Relaxed structures: P-1 In4Sn3O12(01-1) on Pnnm PtO2(110)

1 cell of In4Sn3O12(01-1) on 4 of PtO2(110), with [100] along [001]; the film is strained by +2.1% and +0.9% in the plane and −1.8% along its normal. The learned potential PET-MAD placed the film on the substrate, for up to three pairs of terminations. DFT then relaxed up to 6 Å on each side of the interface, with the rest of the substrate held and the rest of the film rigid, and the same atoms of each slab alone.

The interface (32 In, 208 O, 56 Pt and 24 Sn atoms), relaxed in r2SCAN+rVV10:
320
Lattice="-6.3087 0 0 -3.1543 -12.7651 0 0 0 60.48" pbc="T T F"
O -6.312 -9.596 7.933
O -3.157 -9.596 7.933
O -6.312 -3.214 7.933
O -3.157 -3.214 7.933
O -7.887 -7.528 8.854
O -4.733 -7.528 8.854
O -4.733 -1.145 8.854
O -1.579 -1.145 8.854
Pt -6.312 -12.699 9.129
Pt -3.157 -12.699 9.129
O -7.889 -11.478 9.139
O -4.735 -11.478 9.139
Pt -7.889 -9.498 9.131
Pt -4.735 -9.498 9.131
Pt -6.312 -6.317 9.129
Pt -3.157 -6.317 9.129
O -4.735 -5.095 9.139
O -1.58 -5.095 9.139
Pt -4.735 -3.115 9.131
Pt -1.581 -3.115 9.131
O -6.311 -9.336 10.387
O -3.157 -9.336 10.387
O -6.311 -2.954 10.387
O -3.157 -2.954 10.387
O -6.309 -6.728 11.125
O -3.154 -6.728 11.125
O -6.309 -0.345 11.125
O -3.154 -0.345 11.125
O -7.886 -10.857 12.02
O -4.732 -10.857 12.02
O -4.732 -4.475 12.02
O -1.578 -4.475 12.02
Pt -6.31 -9.639 12.341
Pt -3.155 -9.639 12.341
Pt -7.886 -6.444 12.342
Pt -4.732 -6.444 12.342
Pt -6.31 -3.257 12.341
Pt -3.155 -3.257 12.341
Pt -4.732 -0.062 12.342
Pt -1.578 -0.062 12.342
O -7.887 -8.425 12.649
O -4.733 -8.425 12.649
O -4.733 -2.042 12.649
O -1.579 -2.042 12.649
O -6.309 -12.523 13.554
O -3.154 -12.523 13.554
O -6.309 -6.14 13.554
O -3.154 -6.14 13.554
O -6.309 -9.965 14.323
O -3.154 -9.965 14.323
O -6.309 -3.583 14.323
O -3.154 -3.583 14.323
O -7.886 -7.662 15.215
O -4.731 -7.662 15.215
O -4.732 -1.279 15.215
O -1.577 -1.279 15.215
Pt -7.886 -9.64 15.534
Pt -4.731 -9.64 15.534
Pt -6.309 -6.449 15.534
Pt -3.154 -6.449 15.534
Pt -4.731 -3.258 15.534
Pt -1.577 -3.258 15.534
Pt -6.309 -0.066 15.534
Pt -3.154 -0.066 15.534
O -7.886 -11.619 15.853
O -4.731 -11.619 15.853
O -4.731 -5.236 15.853
O -1.577 -5.236 15.853
O -6.309 -9.315 16.745
O -3.154 -9.315 16.745
O -6.309 -2.932 16.745
O -3.154 -2.932 16.745
O -6.309 -6.758 17.514
O -3.154 -6.758 17.514
O -6.309 -0.375 17.514
O -3.154 -0.375 17.514
O -7.886 -10.836 18.406
O -4.731 -10.836 18.406
O -4.731 -4.454 18.406
O -1.577 -4.454 18.406
Pt -6.309 -9.624 18.725
Pt -3.154 -9.624 18.725
Pt -7.886 -6.432 18.725
Pt -4.731 -6.432 18.725
Pt -6.309 -3.241 18.725
Pt -3.154 -3.241 18.725
Pt -4.731 -0.05 18.725
Pt -1.577 -0.05 18.725
O -7.886 -8.411 19.044
O -4.731 -8.411 19.044
O -4.731 -2.028 19.044
O -1.577 -2.028 19.044
O -6.309 -12.49 19.936
O -3.154 -12.49 19.936
O -6.309 -6.107 19.936
O -3.154 -6.107 19.936
O -6.309 -9.932 20.705
O -3.154 -9.932 20.705
O -6.309 -3.55 20.705
O -3.154 -3.55 20.705
O -7.886 -7.628 21.597
O -4.731 -7.628 21.597
O -4.732 -1.246 21.597
O -1.577 -1.246 21.597
Pt -7.886 -9.607 21.916
Pt -4.731 -9.607 21.916
Pt -6.309 -6.416 21.916
Pt -3.154 -6.416 21.916
Pt -4.731 -3.224 21.916
Pt -1.577 -3.224 21.916
Pt -6.309 -0.033 21.916
Pt -3.154 -0.033 21.916
O -7.886 -11.586 22.235
O -4.731 -11.586 22.235
O -4.731 -5.203 22.235
O -1.577 -5.203 22.235
O -6.309 -9.282 23.127
O -3.154 -9.282 23.127
O -6.309 -2.899 23.127
O -3.154 -2.899 23.127
O -6.309 -6.724 23.897
O -3.154 -6.724 23.897
O -6.309 -0.342 23.897
O -3.154 -0.342 23.897
O -7.898 -10.816 24.791
O -4.739 -10.817 24.789
O -4.737 -4.453 24.802
O -1.583 -4.454 24.794
Pt -6.322 -9.615 25.114
Pt -3.169 -9.611 25.115
Pt -7.883 -6.435 25.118
Pt -4.735 -6.432 25.121
Pt -6.319 -3.226 25.068
Pt -3.162 -3.238 25.077
Pt -4.73 -0.025 25.093
Pt -1.582 -0.025 25.094
O -1.588 -2.017 25.35
O -7.893 -8.406 25.443
O -4.747 -8.406 25.427
O -4.736 -2.017 25.367
O -3.145 -12.484 26.305
O -6.309 -12.441 26.285
O -6.313 -6.125 26.342
O -3.13 -6.21 26.351
O -3.153 -3.62 27.028
O -6.322 -3.534 27.009
O -6.322 -9.948 27.101
O -3.179 -9.946 27.103
O -1.51 -1.306 27.839
O -4.638 -1.304 27.886
O -4.624 -7.679 27.967
O -7.827 -7.67 28.068
Pt -4.726 -3.271 28.196
Pt -1.574 -3.263 28.214
Pt -7.907 -9.642 28.312
Pt -4.731 -9.646 28.326
Pt -6.168 -6.522 28.316
Pt -3.058 -6.4 28.349
Pt -6.201 -0.117 28.274
Pt -3.046 -0.134 28.28
O -4.681 -5.231 28.577
O -7.811 -11.653 28.689
O -4.638 -11.647 28.738
O -1.442 -5.239 28.691
O -6.329 -2.999 29.362
O -6.389 -9.45 29.547
O -3.226 -3.275 29.51
O -3.217 -9.399 29.633
O -2.705 -0.779 30.087
O -6.029 -0.423 30.244
O -5.759 -7.002 30.281
O -3.004 -6.119 30.429
In -4.116 -11.735 31.192
Sn -3.882 -7.762 31.221
In -7.222 -5.816 31.171
In -6.735 -2.343 31.277
O -5.698 -4.4 31.396
Sn -3.826 -3.92 31.409
In -4.164 -0.214 31.427
O -6.055 -11.395 31.451
Sn -6.911 -9.664 31.562
O -8.148 -8.093 31.764
O -4.894 -9.277 31.926
O -1.879 -3.83 31.917
O -8.567 -11.081 32.009
O -4.696 -2.139 32.103
O -1.256 -0.813 32.353
O -4.018 -7.17 33.181
O -7.128 -5.927 33.249
O -3.881 -4.321 33.495
O -6.941 -9.706 33.645
O -3.855 -0.014 33.694
O -4.176 -11.287 33.956
In -8.108 -7.663 34.034
Sn -8.389 -11.206 34.117
Sn -1.918 -4.264 34.149
In -4.917 -9.247 34.235
Sn -1.831 -0.399 34.206
In -4.725 -2.211 34.292
In -5.172 -5.771 34.362
O -2.547 -2.329 34.556
O -6.339 -3.823 34.75
O -6.186 -0.759 34.82
O -2.875 -9.214 34.896
O -6.12 -7.567 35.18
O -2.48 -5.974 35.182
O -8.022 -11.351 36.085
O -2.211 -0.206 36.172
O -5.119 -9.695 36.414
O -4.868 -5.414 36.514
O -4.691 -2.325 36.494
O -2.139 -3.86 36.77
In -5.883 -0.364 36.897
In -6.254 -3.859 36.971
In -3.018 -9.674 37.06
Sn -2.928 -5.768 37.123
Sn -5.897 -7.79 37.207
Sn -2.814 -1.934 37.193
In -6.146 -11.287 37.312
O -3.771 -7.651 37.459
O -7.263 -6.258 37.652
O -7.395 -9.224 37.797
O -0.789 -1.826 37.867
O -3.686 -11.545 37.979
O -3.995 -0.299 38.068
O -6.034 -4.006 39.038
O -3.185 -5.524 39.125
O -2.929 -2.479 39.237
O -5.789 -7.847 39.306
O -5.918 -10.812 39.45
O -3.101 -9.417 39.646
In -7.039 -5.783 39.79
Sn -7.284 -9.279 39.894
Sn -0.905 -2.37 39.912
Sn -3.946 -11.301 39.981
In -3.858 -7.395 40.044
In -3.773 -0.446 40.135
In -4.146 -3.94 40.206
O -1.578 -0.444 40.335
O -8.317 -11.661 40.592
O -5.337 -1.981 40.612
O -8.065 -7.375 40.69
O -1.502 -4.099 40.932
O -5.161 -5.718 41.015
O -6.99 -9.493 41.884
O -4.334 -11.113 41.971
O -4.087 -7.837 42.212
O -3.836 -3.555 42.312
O -3.659 -0.467 42.293
O -1.108 -2.002 42.569
In -8.006 -11.271 42.695
In -5.222 -2.001 42.77
In -1.986 -7.816 42.858
Sn -1.897 -3.909 42.921
Sn -4.866 -5.931 43.006
Sn -1.783 -0.076 42.991
In -5.114 -9.429 43.111
O -2.74 -5.793 43.258
O -6.232 -4.4 43.45
O -6.363 -7.365 43.595
O -9.22 -12.733 43.665
O -2.654 -9.687 43.777
O -6.117 -11.206 43.867
O -5.003 -2.147 44.836
O -2.153 -3.666 44.924
O -1.897 -0.621 45.035
O -4.757 -5.988 45.104
O -4.886 -8.954 45.248
O -2.07 -7.559 45.445
In -6.007 -3.925 45.589
Sn -6.252 -7.42 45.693
Sn -6.182 -0.512 45.711
Sn -2.914 -9.443 45.78
In -2.826 -5.537 45.843
In -5.896 -11.352 45.934
In -3.114 -2.082 46.004
O -3.701 -11.351 46.133
O -7.285 -9.803 46.39
O -4.305 -0.123 46.41
O -7.034 -5.516 46.488
O -6.779 -2.241 46.731
O -4.129 -3.86 46.814
O -5.999 -7.645 47.674
O -3.344 -9.257 47.759
O -3.082 -5.965 48.015
O -5.771 -11.361 48.099
O -2.754 -1.677 48.099
O -0.054 -0.127 48.346
In -6.971 -9.434 48.483
In -7.312 -5.972 48.631
In -4.171 -0.173 48.601
Sn -0.812 -2.046 48.709
Sn -3.892 -10.977 48.801
Sn -3.845 -4.071 48.824
In -4.106 -7.565 48.898
O -1.706 -3.929 49.073
O -5.153 -2.55 49.276
O -5.37 -5.629 49.375
O -8.184 -10.844 49.499
O -8.06 -7.855 49.521
O -5.12 -9.26 49.672
O -0.968 -1.785 50.69
O -3.989 -0.282 50.667
O -4.066 -11.432 50.807
O -3.731 -4.303 50.883
O -7.503 -5.74 51.244
O -3.882 -7.108 51.257
Sn -5.369 -5.626 51.426
Sn -8.193 -7.674 51.517
In -1.803 -3.609 51.517
Sn -8.278 -11.45 51.559
In -5.005 -2.017 51.596
In -4.986 -9.506 51.741
In -2.007 -0.256 51.811
O -2.75 -9.474 52.083
O -6.267 -7.815 52.165
O -6.033 -3.838 52.213
O -6.359 -11.068 52.283
O -2.985 -2.072 52.471
O -5.997 -0.237 52.54

The strained slab of P-1 In4Sn3O12(01-1) alone (32 In, 96 O and 24 Sn atoms), relaxed in r2SCAN+rVV10:
152
Lattice="-6.3087 0 0 -3.1543 -12.7651 0 0 0 35.84" pbc="T T F"
O -2.971 -2.305 6.825
O -5.983 -0.457 6.91
O -5.752 -4.193 7.087
O -6.102 -11.475 7.166
O -5.823 -7.403 7.21
O -3.043 -5.809 7.311
In -7.119 -5.759 7.631
In -0.64 -2.269 7.574
Sn -3.926 -7.616 7.849
Sn -3.835 -3.842 7.823
In -3.964 -0.528 7.782
In -4.019 -11.689 7.862
Sn -6.776 -9.707 7.962
O -4.646 -9.548 8.1
O -8.236 -8.21 8.071
O -8.408 -10.996 8.502
O -1.73 -3.843 8.583
O -4.967 -2.243 8.716
O -1.693 -0.753 8.687
O -7.003 -6.037 9.697
O -4.049 -7.441 9.843
O -3.935 -4.458 9.866
O -6.754 -9.673 10.001
O -6.963 -12.729 10.1
O -4.117 -11.366 10.298
In -8.016 -7.729 10.476
Sn -8.29 -11.232 10.552
Sn -1.92 -4.319 10.573
In -4.812 -9.321 10.748
Sn -1.852 -0.484 10.664
In -4.796 -2.359 10.778
In -5.153 -5.863 10.886
O -2.602 -2.405 11.031
O -6.35 -3.932 11.271
O -6.215 -0.849 11.264
O -2.732 -9.332 11.356
O -2.465 -6.035 11.613
O -6.126 -7.651 11.694
O -7.994 -11.434 12.554
O -2.183 -0.289 12.641
O -5.091 -9.778 12.883
O -4.84 -5.496 12.983
O -4.663 -2.408 12.963
O -2.111 -3.943 13.239
In -6.226 -3.941 13.44
In -5.855 -0.446 13.366
In -2.99 -9.757 13.529
Sn -2.9 -5.85 13.592
Sn -5.869 -7.872 13.676
Sn -2.786 -2.017 13.662
In -6.117 -11.37 13.781
O -3.743 -7.734 13.928
O -7.235 -6.34 14.12
O -7.367 -9.306 14.266
O -0.761 -1.909 14.336
O -3.658 -11.628 14.448
O -3.967 -0.382 14.537
O -6.006 -4.088 15.507
O -3.157 -5.607 15.594
O -2.901 -2.562 15.706
O -5.761 -7.929 15.775
O -5.89 -10.895 15.919
O -3.073 -9.5 16.115
In -7.011 -5.866 16.259
Sn -7.256 -9.361 16.363
Sn -0.877 -2.453 16.381
Sn -3.918 -11.383 16.45
In -3.829 -7.478 16.513
In -3.745 -0.528 16.604
In -4.118 -4.023 16.675
O -1.55 -0.526 16.804
O -8.289 -11.744 17.06
O -5.309 -2.064 17.081
O -8.037 -7.457 17.159
O -1.474 -4.181 17.401
O -5.132 -5.801 17.484
O -4.306 -11.196 18.44
O -6.962 -9.576 18.353
O -4.059 -7.92 18.681
O -3.808 -3.638 18.781
O -3.631 -0.55 18.762
O -1.08 -2.084 19.038
In -7.978 -11.353 19.164
In -5.194 -2.083 19.238
In -1.958 -7.898 19.327
Sn -1.868 -3.992 19.39
Sn -4.838 -6.014 19.475
Sn -1.755 -0.158 19.46
In -5.086 -9.512 19.58
O -2.712 -5.876 19.727
O -6.204 -4.482 19.919
O -6.335 -7.448 20.064
O -6.038 -0.05 20.134
O -2.626 -9.769 20.246
O -6.089 -11.289 20.336
O -4.975 -2.23 21.305
O -2.125 -3.749 21.393
O -1.869 -0.704 21.504
O -4.729 -6.071 21.573
O -4.858 -9.036 21.717
O -2.041 -7.642 21.914
In -5.979 -4.007 22.058
Sn -2.886 -9.525 22.249
Sn -6.224 -7.503 22.162
Sn -6.154 -0.595 22.179
In -2.798 -5.62 22.312
In -5.868 -11.435 22.402
In -3.086 -2.165 22.473
O -3.673 -11.433 22.602
O -7.257 -9.886 22.859
O -4.277 -0.205 22.879
O -7.006 -5.599 22.957
O -6.751 -2.323 23.2
O -4.101 -3.942 23.283
O -5.971 -7.728 24.143
O -3.316 -9.339 24.228
O -3.054 -6.047 24.484
O -5.743 -11.444 24.568
O -2.726 -1.759 24.568
O -6.334 -0.209 24.815
In -6.943 -9.517 24.952
In -7.284 -6.055 25.1
In -4.143 -0.256 25.07
Sn -0.784 -2.129 25.177
Sn -3.864 -11.06 25.27
Sn -3.817 -4.153 25.293
In -4.078 -7.647 25.367
O -1.678 -4.012 25.542
O -5.125 -2.633 25.745
O -5.342 -5.712 25.844
O -8.156 -10.927 25.968
O -8.032 -7.938 25.989
O -5.092 -9.343 26.141
O -3.961 -0.365 27.136
O -0.939 -1.868 27.159
O -4.038 -11.515 27.276
O -3.703 -4.385 27.352
O -3.854 -7.191 27.726
O -7.475 -5.822 27.713
Sn -5.341 -5.708 27.895
Sn -8.25 -11.532 28.028
Sn -8.165 -7.757 27.986
In -1.775 -3.692 27.985
In -4.976 -2.099 28.065
In -4.957 -9.589 28.21
In -1.979 -0.338 28.28
O -2.722 -9.557 28.552
O -6.239 -7.898 28.634
O -6.005 -3.921 28.682
O -6.331 -11.151 28.752
O -2.957 -2.155 28.94
O -5.969 -0.319 29.009

The interface (32 In, 208 O, 56 Pt and 24 Sn atoms), relaxed in r2SCAN+rVV10:
320
Lattice="-6.3087 0 0 -3.1543 -12.7651 0 0 0 60.48" pbc="T T F"
O -6.312 -9.596 7.895
O -3.157 -9.596 7.895
O -6.312 -3.214 7.895
O -3.157 -3.214 7.895
O -7.887 -7.528 8.816
O -4.733 -7.528 8.816
O -4.733 -1.145 8.816
O -1.579 -1.145 8.816
Pt -6.312 -12.699 9.092
Pt -3.157 -12.699 9.092
O -7.889 -11.478 9.101
O -4.735 -11.478 9.101
Pt -7.889 -9.498 9.093
Pt -4.735 -9.498 9.093
Pt -6.312 -6.317 9.092
Pt -3.157 -6.317 9.092
O -4.735 -5.095 9.101
O -1.58 -5.095 9.101
Pt -4.735 -3.115 9.093
Pt -1.581 -3.115 9.093
O -6.311 -9.336 10.349
O -3.157 -9.336 10.349
O -6.311 -2.954 10.349
O -3.157 -2.954 10.349
O -6.309 -6.728 11.087
O -3.154 -6.728 11.087
O -6.309 -0.345 11.087
O -3.154 -0.345 11.087
O -7.886 -10.857 11.982
O -4.732 -10.857 11.982
O -4.732 -4.475 11.982
O -1.578 -4.475 11.982
Pt -6.31 -9.639 12.303
Pt -3.155 -9.639 12.303
Pt -7.886 -6.444 12.304
Pt -4.732 -6.444 12.304
Pt -6.31 -3.257 12.303
Pt -3.155 -3.257 12.303
Pt -4.732 -0.062 12.304
Pt -1.578 -0.062 12.304
O -7.887 -8.425 12.611
O -4.733 -8.425 12.611
O -4.733 -2.042 12.611
O -1.579 -2.042 12.611
O -6.309 -12.523 13.516
O -3.154 -12.523 13.516
O -6.309 -6.14 13.516
O -3.154 -6.14 13.516
O -6.309 -9.965 14.285
O -3.154 -9.965 14.285
O -6.309 -3.583 14.285
O -3.154 -3.583 14.285
O -7.886 -7.662 15.177
O -4.731 -7.662 15.177
O -4.732 -1.279 15.177
O -1.577 -1.279 15.177
Pt -7.886 -9.64 15.496
Pt -4.731 -9.64 15.496
Pt -6.309 -6.449 15.496
Pt -3.154 -6.449 15.496
Pt -4.731 -3.258 15.496
Pt -1.577 -3.258 15.496
Pt -6.309 -0.066 15.496
Pt -3.154 -0.066 15.496
O -7.886 -11.619 15.815
O -4.731 -11.619 15.815
O -4.731 -5.236 15.815
O -1.577 -5.236 15.815
O -6.309 -9.315 16.707
O -3.154 -9.315 16.707
O -6.309 -2.932 16.707
O -3.154 -2.932 16.707
O -6.309 -6.758 17.476
O -3.154 -6.758 17.476
O -6.309 -0.375 17.476
O -3.154 -0.375 17.476
O -7.886 -10.836 18.368
O -4.731 -10.836 18.368
O -4.731 -4.454 18.368
O -1.577 -4.454 18.368
Pt -6.309 -9.624 18.687
Pt -3.154 -9.624 18.687
Pt -7.886 -6.432 18.687
Pt -4.731 -6.432 18.687
Pt -6.309 -3.241 18.687
Pt -3.154 -3.241 18.687
Pt -4.731 -0.05 18.687
Pt -1.577 -0.05 18.687
O -7.886 -8.411 19.006
O -4.731 -8.411 19.006
O -4.731 -2.028 19.006
O -1.577 -2.028 19.006
O -6.309 -12.49 19.898
O -3.154 -12.49 19.898
O -6.309 -6.107 19.898
O -3.154 -6.107 19.898
O -6.309 -9.932 20.668
O -3.154 -9.932 20.668
O -6.309 -3.55 20.668
O -3.154 -3.55 20.668
O -7.886 -7.628 21.56
O -4.731 -7.628 21.56
O -4.732 -1.246 21.56
O -1.577 -1.246 21.56
Pt -7.886 -9.607 21.879
Pt -4.731 -9.607 21.879
Pt -6.309 -6.416 21.879
Pt -3.154 -6.416 21.879
Pt -4.731 -3.224 21.879
Pt -1.577 -3.224 21.879
Pt -6.309 -0.033 21.879
Pt -3.154 -0.033 21.879
O -7.886 -11.586 22.197
O -4.731 -11.586 22.197
O -4.731 -5.203 22.197
O -1.577 -5.203 22.197
O -6.309 -9.282 23.09
O -3.154 -9.282 23.09
O -6.309 -2.899 23.09
O -3.154 -2.899 23.09
O -6.309 -6.724 23.859
O -3.154 -6.724 23.859
O -6.309 -0.342 23.859
O -3.154 -0.342 23.859
O -7.894 -10.828 24.752
O -4.733 -10.828 24.751
O -4.737 -4.462 24.762
O -1.582 -4.463 24.759
Pt -6.318 -3.236 25.033
Pt -3.162 -3.25 25.041
Pt -6.315 -9.626 25.069
Pt -3.162 -9.621 25.072
Pt -7.881 -6.442 25.083
Pt -4.734 -6.439 25.084
Pt -4.73 -0.036 25.06
Pt -1.581 -0.036 25.06
O -4.734 -2.027 25.329
O -1.588 -2.028 25.315
O -7.887 -8.416 25.396
O -4.742 -8.415 25.387
O -6.312 -12.454 26.253
O -3.149 -12.513 26.278
O -3.136 -6.217 26.316
O -6.304 -6.138 26.311
O -6.31 -9.982 27.047
O -3.162 -3.658 26.989
O -6.326 -3.546 26.973
O -3.166 -9.965 27.051
O -4.687 -1.313 27.845
O -1.565 -1.318 27.806
O -4.643 -7.696 27.95
O -7.829 -7.691 27.997
Pt -4.728 -3.283 28.161
Pt -1.587 -3.277 28.174
Pt -3.109 -0.153 28.244
Pt -7.889 -9.664 28.251
Pt -4.726 -9.672 28.266
Pt -6.2 -6.532 28.286
Pt -3.07 -6.434 28.307
Pt -6.269 -0.123 28.255
O -4.691 -5.253 28.581
O -7.853 -11.672 28.664
O -4.689 -11.665 28.711
O -1.458 -5.26 28.67
O -6.335 -2.892 29.302
O -3.204 -3.322 29.438
O -6.345 -9.494 29.464
O -3.183 -9.41 29.562
O -2.884 -0.871 30.034
O -6.232 -0.383 30.243
O -5.939 -7.026 30.266
O -2.993 -6.283 30.388
Sn -3.802 -7.977 31.178
Sn -7.273 -5.874 31.258
O -5.869 -4.476 31.277
In -3.927 -4.056 31.329
In -6.88 -2.479 31.258
Sn -4.192 -11.777 31.38
In -4.294 -0.332 31.413
O -6.105 -11.562 31.475
In -6.92 -9.717 31.471
O -4.667 -9.627 31.804
O -8.626 -11.25 31.948
O -8.16 -8.082 31.863
O -1.943 -4.051 31.878
O -4.927 -2.203 32.189
O -1.324 -0.87 32.341
O -4.323 -7.482 33.1
O -7.053 -6.054 33.246
O -4.042 -4.311 33.564
O -6.837 -9.743 33.657
O -3.894 -0.249 33.704
O -4.31 -11.352 33.82
In -8.372 -11.364 34.065
In -7.952 -7.824 34.063
Sn -4.91 -9.351 34.2
In -1.986 -4.37 34.212
Sn -1.909 -0.493 34.23
Sn -4.77 -2.368 34.276
In -5.115 -5.896 34.37
O -2.676 -2.364 34.609
O -6.337 -3.879 34.848
O -6.23 -0.943 34.763
O -2.943 -9.273 34.893
O -6.011 -7.722 35.127
O -2.671 -6.264 35.082
O -8.15 -11.44 36.114
O -2.146 -0.194 36.201
O -5.045 -9.914 36.313
O -4.75 -2.516 36.382
O -4.879 -5.481 36.526
O -2.062 -4.087 36.723
In -6 -0.452 36.866
Sn -3.021 -9.805 36.988
Sn -6.245 -3.948 36.971
Sn -2.907 -5.97 37.057
In -2.819 -2.065 37.12
In -5.889 -7.88 37.211
In -6.262 -11.375 37.282
O -3.693 -7.878 37.411
O -7.452 -9.415 37.688
O -7.278 -6.331 37.668
O -0.718 -2.044 37.766
O -3.618 -11.533 38.009
O -4.122 -0.387 38.092
O -3.295 -5.783 39.047
O -5.952 -4.162 38.96
O -3.048 -2.506 39.289
O -5.952 -10.99 39.389
O -5.775 -7.901 39.369
O -3.223 -9.436 39.645
In -7.338 -9.435 39.846
In -6.967 -5.94 39.772
In -0.947 -2.485 39.934
Sn -4.012 -11.344 39.997
Sn -3.898 -7.51 40.067
Sn -3.827 -0.601 40.082
In -4.075 -4.098 40.187
O -1.701 -0.462 40.334
O -8.347 -11.834 40.526
O -1.873 -7.402 40.741
O -5.324 -2.035 40.671
O -5.079 -5.875 40.943
O -1.615 -4.356 40.853
O -7.118 -9.582 41.913
O -4.268 -11.1 42
O -4.013 -8.056 42.112
O -3.719 -0.658 42.181
O -3.848 -3.623 42.325
O -1.031 -2.228 42.521
In -8.123 -11.359 42.665
Sn -1.989 -7.946 42.787
Sn -5.213 -2.09 42.769
Sn -1.875 -4.112 42.856
In -1.787 -0.206 42.919
In -4.857 -6.022 43.01
In -5.23 -9.516 43.08
O -2.662 -6.02 43.209
O -6.42 -7.557 43.487
O -6.247 -4.472 43.466
O -5.995 -0.186 43.565
O -2.586 -9.675 43.807
O -6.244 -11.294 43.89
O -2.263 -3.924 44.846
O -4.92 -2.304 44.758
O -2.017 -0.648 45.087
O -4.92 -9.132 45.187
O -4.743 -6.043 45.167
O -2.192 -7.578 45.443
In -6.306 -7.577 45.644
In -5.935 -4.082 45.57
In -6.224 -0.627 45.733
Sn -2.98 -9.486 45.796
Sn -5.95 -11.508 45.88
Sn -2.866 -5.652 45.866
In -3.043 -2.24 45.985
O -3.824 -11.369 46.133
O -7.316 -9.976 46.325
O -7.15 -5.544 46.54
O -4.293 -0.176 46.47
O -4.047 -4.017 46.741
O -6.892 -2.498 46.652
O -6.128 -7.72 47.707
O -3.225 -9.22 47.802
O -3.018 -6.167 47.916
O -5.839 -11.572 47.971
O -2.797 -1.817 48.089
O -6.277 -0.356 48.273
In -7.101 -9.519 48.453
Sn -7.291 -6.118 48.537
Sn -0.792 -2.236 48.641
Sn -4.166 -0.282 48.586
In -3.882 -11.123 48.679
In -3.838 -4.122 48.84
In -4.201 -7.634 48.933
O -1.584 -4.226 49.161
O -5.454 -5.743 49.338
O -5.183 -2.565 49.286
O -8.092 -11.09 49.386
O -5.242 -9.375 49.633
O -7.973 -7.792 49.593
O -1.289 -2.001 50.532
O -3.847 -0.472 50.569
O -4.12 -11.496 50.789
O -3.705 -4.23 50.985
O -3.926 -7.19 51.128
In -8.282 -11.593 51.55
In -5.399 -5.692 51.485
Sn -1.809 -3.716 51.545
Sn -5.057 -9.757 51.606
Sn -1.975 -7.761 51.589
In -4.859 -2.175 51.556
O -7.612 -5.835 51.729
In -1.903 -0.399 51.798
O -2.965 -9.516 52.074
O -6.357 -8.228 52.11
O -6.148 -3.793 52.125
O -6.266 -11.233 52.327
O -6.03 -0.546 52.374
O -2.862 -2.228 52.578
